Relaxed structures: NiAu2Zn

Superlattices of NiAu2Zn and NiPt2Zn were built with (001) interfaces. Each has n planes of Au and then n of Pt, and n was varied. Each stands free: its atoms and lattice relaxed, so the two kinds of layer share one in-plane lattice. The two pure crystals are given unstrained, in the same structure.

NiAu2Zn (P4/mmm), relaxed in r2SCAN (VASP):
{"group": "P4/mmm", "cell": {"a": 3.962, "c": 3.745}, "sites": [["Au", "2e", 0, 0.5, 0.5], ["Ni", "1a", 0, 0, 0], ["Zn", "1c", 0.5, 0.5, 0]]}

NiPtAuZn (P4/mmm), 1 + 1 superlattice, spin-polarized, relaxed in PBEsol (Quantum ESPRESSO):
{"group": "P4/mmm", "cell": {"a": 3.907, "c": 7.252}, "sites": [["Au", "2e", 0, 0.5, 0.5], ["Ni", "2g", 0, 0, 0.242], ["Pt", "2f", 0, 0.5, 0], ["Zn", "2h", 0.5, 0.5, 0.2399]]}

NiPtAuZn (P4/mmm), 2 + 2 superlattice, spin-polarized, relaxed in r2SCAN (VASP):
{"group": "P4/mmm", "cell": {"a": 3.944, "c": 14.588}, "sites": [["Au", "4i", 0, 0.5, 0.3708], ["Ni", "1a", 0, 0, 0], ["Ni", "1b", 0, 0, 0.5], ["Ni", "2g", 0, 0, 0.242], ["Pt", "4i", 0, 0.5, 0.1209], ["Zn", "1c", 0.5, 0.5, 0], ["Zn", "1d", 0.5, 0.5, 0.5], ["Zn", "2h", 0.5, 0.5, 0.2396]]}

NiPtAuZn (P4/mmm), 2 + 2 superlattice, spin-polarized, relaxed in PBEsol (Quantum ESPRESSO):
{"group": "P4/mmm", "cell": {"a": 3.895, "c": 14.597}, "sites": [["Au", "4i", 0, 0.5, 0.3709], ["Ni", "1a", 0, 0, 0], ["Ni", "1b", 0, 0, 0.5], ["Ni", "2g", 0, 0, 0.2419], ["Pt", "4i", 0, 0.5, 0.1211], ["Zn", "1c", 0.5, 0.5, 0], ["Zn", "1d", 0.5, 0.5, 0.5], ["Zn", "2h", 0.5, 0.5, 0.2408]]}

NiPt2Zn (P4/mmm), relaxed in r2SCAN (VASP):
{"group": "P4/mmm", "cell": {"a": 3.921, "c": 3.532}, "sites": [["Ni", "1a", 0, 0, 0], ["Pt", "2e", 0, 0.5, 0.5], ["Zn", "1c", 0.5, 0.5, 0]]}
